Relaxed structures: Fm-3m LiF(100) on Pnma CaSc2O4(100)

9 cells of LiF(100) on 2 of CaSc2O4(100), with [01-3] along [010]; the film is strained by +2.2% and −3.6% in the plane and +0.8% along its normal. The learned potential PET-MAD placed the film on the substrate, for up to three pairs of terminations. DFT then relaxed up to 6 Å on each side of the interface, with the rest of the substrate held and the rest of the film rigid, and the same atoms of each slab alone.

The interface (16 Ca, 81 F, 81 Li, 64 O and 32 Sc atoms), relaxed in r2SCAN+rVV10:
274
Lattice="-6.2789 0 0 -3.1395 -11.1033 0 0 0 50.4" pbc="T T F"
Ca -3.92 -1.827 7.131
Ca -0.78 -1.827 7.131
O -5.492 -3.459 7.269
O -2.353 -3.459 7.269
O -5.492 -0.228 7.833
O -2.353 -0.228 7.833
O -7.063 -6.345 8.439
O -3.924 -6.345 8.439
Sc -7.064 -4.368 8.428
Sc -3.924 -4.368 8.428
Sc -7.064 -9.936 8.537
Sc -3.924 -9.936 8.537
O -8.633 -8.811 9.004
O -5.494 -8.811 9.004
O -3.923 -2.338 9.394
O -0.783 -2.338 9.394
Sc -5.493 -6.789 9.633
Sc -2.353 -6.789 9.633
O -5.491 -4.675 9.887
O -2.352 -4.675 9.887
Sc -5.492 -1.22 9.981
Sc -2.353 -1.22 9.981
O -7.063 -10.841 10.309
O -3.924 -10.841 10.309
O -7.064 -7.482 11.107
O -3.925 -7.482 11.107
Ca -8.635 -9.281 11.474
Ca -5.495 -9.281 11.474
Ca -7.062 -3.928 11.51
Ca -3.923 -3.928 11.51
O -5.494 -1.902 11.897
O -2.355 -1.902 11.897
O -5.494 -5.29 12.671
O -2.355 -5.29 12.671
O -7.064 -10.259 13.089
O -3.924 -10.259 13.089
Sc -7.064 -6.74 13.089
Sc -3.924 -6.74 13.089
Sc -3.924 -1.245 13.175
Sc -0.785 -1.245 13.175
O -5.494 -7.95 13.647
O -2.355 -7.95 13.647
O -7.064 -3.153 14.039
O -3.924 -3.153 14.039
Sc -8.633 -9.858 14.511
Sc -5.494 -9.858 14.511
Sc -5.494 -4.363 14.597
Sc -2.355 -4.363 14.597
O -5.494 -0.845 14.597
O -2.355 -0.845 14.597
O -7.064 -5.813 15.015
O -3.924 -5.813 15.015
O -7.064 -9.188 15.805
O -3.924 -9.188 15.805
Ca -5.494 -7.251 16.145
Ca -2.355 -7.251 16.145
Ca -3.924 -1.7 16.252
Ca -0.785 -1.7 16.252
O -5.494 -3.636 16.592
O -2.355 -3.636 16.592
O -5.494 -0.261 17.382
O -2.355 -0.261 17.382
Sc -7.064 -9.915 17.8
Sc -3.924 -9.915 17.8
O -7.064 -6.396 17.799
O -3.924 -6.396 17.799
Sc -7.064 -4.306 17.886
Sc -3.924 -4.306 17.886
O -8.633 -8.705 18.358
O -5.494 -8.705 18.358
O -3.924 -2.398 18.75
O -0.785 -2.398 18.75
Sc -5.494 -6.797 19.221
Sc -2.355 -6.797 19.221
O -5.494 -4.707 19.308
O -2.355 -4.707 19.308
Sc -5.494 -1.189 19.308
Sc -2.355 -1.189 19.308
O -7.064 -10.842 19.726
O -3.924 -10.842 19.726
O -7.066 -7.459 20.491
O -3.923 -7.456 20.487
Ca -8.634 -9.463 20.847
Ca -5.493 -9.457 20.843
Ca -7.068 -3.759 20.937
Ca -3.919 -3.761 20.934
O -5.491 -1.919 21.336
O -2.354 -1.92 21.341
O -5.501 -5.276 22.076
O -2.35 -5.271 22.099
Sc -7.077 -6.751 22.405
Sc -3.915 -6.743 22.412
O -7.052 -10.286 22.475
O -3.933 -10.289 22.475
Sc -3.931 -1.276 22.786
Sc -0.773 -1.274 22.792
O -5.494 -7.917 22.959
O -2.356 -7.924 22.97
O -7.048 -3.254 23.439
O -3.937 -3.252 23.464
Sc -8.631 -9.901 23.886
Sc -5.498 -9.901 23.87
Sc -5.494 -4.425 23.89
Sc -2.35 -4.356 23.964
O -5.484 -0.787 24.03
O -2.356 -0.814 24.113
O -3.938 -5.838 24.427
O -7.075 -5.821 24.478
O -3.932 -9.152 25.078
O -7.046 -9.075 25.082
Ca -5.492 -7.376 25.23
Ca -2.346 -7.351 25.266
Li -2.437 -1.26 26.03
F -2.174 -3.755 26.131
Li -4.169 -10.093 26.8
Li -7.47 -5.14 26.835
F -5.672 -4.537 26.85
Li -6.8 -9.123 27.049
Li -3.809 -3.968 27.033
Li -6.096 -2.592 27.029
F -0.524 -0.889 27.026
Li -4.88 -0.297 27.035
F -6.11 -10.832 27.14
F -7.074 -6.952 27.101
F -4.3 -2.138 27.057
F -3.365 -6.109 27.209
F -8.631 -9.459 27.387
F -4.908 -8.21 27.408
Li -5.223 -6.277 27.585
Li -3.159 -7.891 27.723
F -6.318 -2.764 29.047
Li -4.277 -2.089 29.044
Li -0.602 -0.884 29.014
Li -6.098 -10.828 29.083
F -7.66 -5.149 29.135
F -3.831 -3.988 29.092
F -4.91 -0.324 29.192
F -4.228 -10.15 29.292
Li -8.579 -9.618 29.308
F -6.71 -8.921 29.288
Li -7.201 -7.063 29.258
F -5.272 -6.375 29.349
Li -3.25 -5.779 29.274
Li -5.775 -4.509 29.345
Li -1.912 -3.317 29.336
F -2.439 -1.55 29.289
Li -4.902 -8.397 29.361
F -2.811 -7.639 29.409
F -4.387 -2.152 31.245
Li -2.458 -1.481 31.233
Li -4.908 -0.303 31.222
F -6.142 -10.769 31.278
Li -4.229 -10.185 31.254
F -8.581 -9.543 31.286
Li -6.688 -8.944 31.277
F -4.755 -8.289 31.29
Li -2.832 -7.688 31.303
F -7.173 -7.031 31.277
Li -5.258 -6.436 31.294
F -3.325 -5.78 31.271
Li -7.693 -5.205 31.31
F -5.777 -4.551 31.262
Li -3.85 -3.945 31.296
F -1.93 -3.37 31.257
Li -6.276 -2.688 31.285
F -0.539 -0.909 31.274
Li -6.13 -10.756 33.278
F -4.211 -10.139 33.278
Li -8.572 -9.522 33.278
F -6.653 -8.906 33.278
Li -4.735 -8.289 33.278
F -2.816 -7.672 33.278
Li -7.176 -7.055 33.278
F -5.258 -6.438 33.278
Li -3.339 -5.821 33.278
F -7.7 -5.205 33.278
Li -5.781 -4.588 33.278
F -3.863 -3.971 33.278
Li -1.944 -3.354 33.278
F -6.304 -2.737 33.278
Li -4.386 -2.12 33.278
F -2.467 -1.503 33.278
Li -0.549 -0.886 33.278
F -4.909 -0.27 33.278
F -6.13 -10.756 35.276
Li -4.211 -10.139 35.276
F -8.572 -9.522 35.276
Li -6.653 -8.906 35.276
F -4.735 -8.289 35.276
Li -2.816 -7.672 35.276
F -7.176 -7.055 35.276
Li -5.258 -6.438 35.276
F -3.339 -5.821 35.276
Li -7.7 -5.205 35.276
F -5.781 -4.588 35.276
Li -3.863 -3.971 35.276
F -1.944 -3.354 35.276
Li -6.304 -2.737 35.276
F -4.386 -2.12 35.276
Li -2.467 -1.503 35.276
F -0.549 -0.886 35.276
Li -4.909 -0.27 35.276
Li -6.13 -10.756 37.275
F -4.211 -10.139 37.275
Li -8.572 -9.522 37.275
F -6.653 -8.906 37.275
Li -4.735 -8.289 37.275
F -2.816 -7.672 37.275
Li -7.176 -7.055 37.275
F -5.258 -6.438 37.275
Li -3.339 -5.821 37.275
F -7.7 -5.205 37.275
Li -5.781 -4.588 37.275
F -3.863 -3.971 37.275
Li -1.944 -3.354 37.275
F -6.304 -2.737 37.275
Li -4.386 -2.12 37.275
F -2.467 -1.503 37.275
Li -0.549 -0.886 37.275
F -4.909 -0.27 37.275
F -6.13 -10.756 39.273
Li -4.211 -10.139 39.273
F -8.572 -9.522 39.273
Li -6.653 -8.906 39.273
F -4.735 -8.289 39.273
Li -2.816 -7.672 39.273
F -7.176 -7.055 39.273
Li -5.258 -6.438 39.273
F -3.339 -5.821 39.273
Li -7.7 -5.205 39.273
F -5.781 -4.588 39.273
Li -3.863 -3.971 39.273
F -1.944 -3.354 39.273
Li -6.304 -2.737 39.273
F -4.386 -2.12 39.273
Li -2.467 -1.503 39.273
F -0.549 -0.886 39.273
Li -4.909 -0.27 39.273
Li -6.123 -10.755 41.282
F -4.21 -10.139 41.273
Li -8.565 -9.521 41.282
F -6.652 -8.905 41.273
Li -4.728 -8.287 41.282
F -2.815 -7.672 41.273
Li -7.169 -7.054 41.282
F -5.256 -6.438 41.273
Li -3.332 -5.82 41.282
F -7.698 -5.204 41.273
Li -5.774 -4.586 41.282
F -3.861 -3.971 41.273
Li -1.937 -3.353 41.282
F -6.303 -2.737 41.273
Li -4.379 -2.119 41.282
F -2.466 -1.503 41.273
Li -0.542 -0.885 41.282
F -4.907 -0.27 41.273
Li -4.208 -10.14 43.226
Li -6.65 -8.906 43.226
Li -2.813 -7.673 43.226
Li -5.255 -6.439 43.226
Li -7.697 -5.205 43.226
Li -3.86 -3.972 43.226
Li -6.302 -2.738 43.226
Li -2.464 -1.504 43.226
Li -4.906 -0.271 43.226
F -6.127 -10.755 43.308
F -8.569 -9.521 43.308
F -4.731 -8.288 43.308
F -7.173 -7.054 43.308
F -3.336 -5.82 43.308
F -5.778 -4.587 43.308
F -1.941 -3.353 43.308
F -4.383 -2.119 43.308
F -0.546 -0.885 43.308

The strained slab of Fm-3m LiF(100) alone (81 F and 81 Li atoms), relaxed in r2SCAN+rVV10:
162
Lattice="-6.2789 0 0 -3.1395 -11.1033 0 0 0 30.24" pbc="T T F"
F -6.126 -10.746 7.101
F -8.568 -9.513 7.101
F -4.73 -8.278 7.101
F -7.173 -7.045 7.101
F -3.336 -5.811 7.101
F -5.778 -4.578 7.102
F -1.94 -3.344 7.102
F -4.382 -2.111 7.102
F -0.545 -0.877 7.102
Li -4.208 -10.131 7.161
Li -6.654 -8.898 7.161
Li -2.818 -7.664 7.159
Li -5.257 -6.429 7.16
Li -7.699 -5.196 7.161
Li -3.861 -3.961 7.162
Li -6.303 -2.729 7.162
Li -2.464 -1.494 7.162
Li -4.907 -0.262 7.161
Li -6.128 -10.747 9.112
F -4.208 -10.129 9.124
Li -8.569 -9.513 9.114
F -6.65 -8.896 9.124
Li -4.731 -8.279 9.112
F -2.813 -7.662 9.124
Li -7.175 -7.046 9.112
F -5.254 -6.428 9.124
Li -3.337 -5.812 9.113
F -7.697 -5.195 9.124
Li -5.78 -4.579 9.113
F -3.859 -3.961 9.124
Li -1.942 -3.345 9.112
F -6.301 -2.727 9.124
Li -4.384 -2.111 9.113
F -2.464 -1.493 9.124
Li -0.547 -0.877 9.113
F -4.906 -0.26 9.124
F -6.127 -10.746 11.123
Li -4.211 -10.13 11.123
F -8.569 -9.512 11.123
Li -6.652 -8.896 11.124
F -4.732 -8.279 11.123
Li -2.815 -7.663 11.123
F -7.174 -7.045 11.123
Li -5.257 -6.429 11.123
F -3.337 -5.811 11.123
Li -7.699 -5.195 11.123
F -5.778 -4.578 11.123
Li -3.862 -3.962 11.123
F -1.941 -3.344 11.123
Li -6.303 -2.728 11.123
F -4.383 -2.11 11.123
Li -2.466 -1.494 11.124
F -0.546 -0.876 11.123
Li -4.908 -0.26 11.123
Li -6.128 -10.746 13.124
F -4.21 -10.129 13.124
Li -8.57 -9.512 13.124
F -6.652 -8.896 13.124
Li -4.733 -8.279 13.124
F -2.814 -7.662 13.124
Li -7.175 -7.045 13.124
F -5.256 -6.428 13.124
Li -3.338 -5.811 13.124
F -7.698 -5.194 13.124
Li -5.78 -4.577 13.124
F -3.861 -3.961 13.124
Li -1.942 -3.344 13.124
F -6.303 -2.727 13.124
Li -4.384 -2.11 13.124
F -2.466 -1.493 13.124
Li -0.547 -0.876 13.124
F -4.907 -0.26 13.124
F -6.128 -10.746 15.123
Li -4.21 -10.129 15.123
F -8.57 -9.512 15.123
Li -6.652 -8.896 15.123
F -4.733 -8.279 15.123
Li -2.814 -7.662 15.123
F -7.175 -7.045 15.123
Li -5.256 -6.428 15.123
F -3.338 -5.811 15.123
Li -7.698 -5.194 15.123
F -5.78 -4.577 15.123
Li -3.861 -3.961 15.123
F -1.942 -3.344 15.123
Li -6.303 -2.727 15.123
F -4.384 -2.11 15.123
Li -2.466 -1.493 15.123
F -0.547 -0.876 15.123
Li -4.907 -0.26 15.123
Li -6.128 -10.746 17.121
F -4.21 -10.129 17.121
Li -8.57 -9.512 17.121
F -6.652 -8.896 17.121
Li -4.733 -8.279 17.121
F -2.814 -7.662 17.121
Li -7.175 -7.045 17.121
F -5.256 -6.428 17.121
Li -3.338 -5.811 17.121
F -7.698 -5.194 17.121
Li -5.78 -4.577 17.121
F -3.861 -3.961 17.121
Li -1.942 -3.344 17.121
F -6.303 -2.727 17.121
Li -4.384 -2.11 17.121
F -2.466 -1.493 17.121
Li -0.547 -0.876 17.121
F -4.907 -0.26 17.121
F -6.128 -10.746 19.119
Li -4.21 -10.129 19.119
F -8.57 -9.512 19.119
Li -6.652 -8.896 19.119
F -4.733 -8.279 19.119
Li -2.814 -7.662 19.119
F -7.175 -7.045 19.119
Li -5.256 -6.428 19.119
F -3.338 -5.811 19.119
Li -7.698 -5.194 19.119
F -5.78 -4.577 19.119
Li -3.861 -3.961 19.119
F -1.942 -3.344 19.119
Li -6.303 -2.727 19.119
F -4.384 -2.11 19.119
Li -2.466 -1.493 19.119
F -0.547 -0.876 19.119
Li -4.907 -0.26 19.119
Li -6.121 -10.745 21.128
F -4.208 -10.129 21.119
Li -8.563 -9.511 21.128
F -6.65 -8.895 21.119
Li -4.726 -8.277 21.128
F -2.813 -7.662 21.119
Li -7.168 -7.044 21.128
F -5.255 -6.428 21.119
Li -3.331 -5.81 21.128
F -7.697 -5.194 21.119
Li -5.773 -4.576 21.128
F -3.859 -3.961 21.119
Li -1.935 -3.343 21.128
F -6.301 -2.727 21.119
Li -4.377 -2.109 21.128
F -2.464 -1.493 21.119
Li -0.54 -0.875 21.128
F -4.906 -0.26 21.119
Li -4.207 -10.13 23.072
Li -6.649 -8.896 23.072
Li -2.812 -7.663 23.072
Li -5.253 -6.429 23.072
Li -7.695 -5.195 23.072
Li -3.858 -3.962 23.072
Li -6.3 -2.728 23.072
Li -2.463 -1.494 23.072
Li -4.905 -0.261 23.072
F -6.125 -10.745 23.154
F -8.567 -9.511 23.154
F -4.73 -8.277 23.154
F -7.172 -7.044 23.154
F -3.335 -5.81 23.154
F -5.776 -4.576 23.154
F -1.939 -3.343 23.154
F -4.381 -2.109 23.154
F -0.544 -0.875 23.154
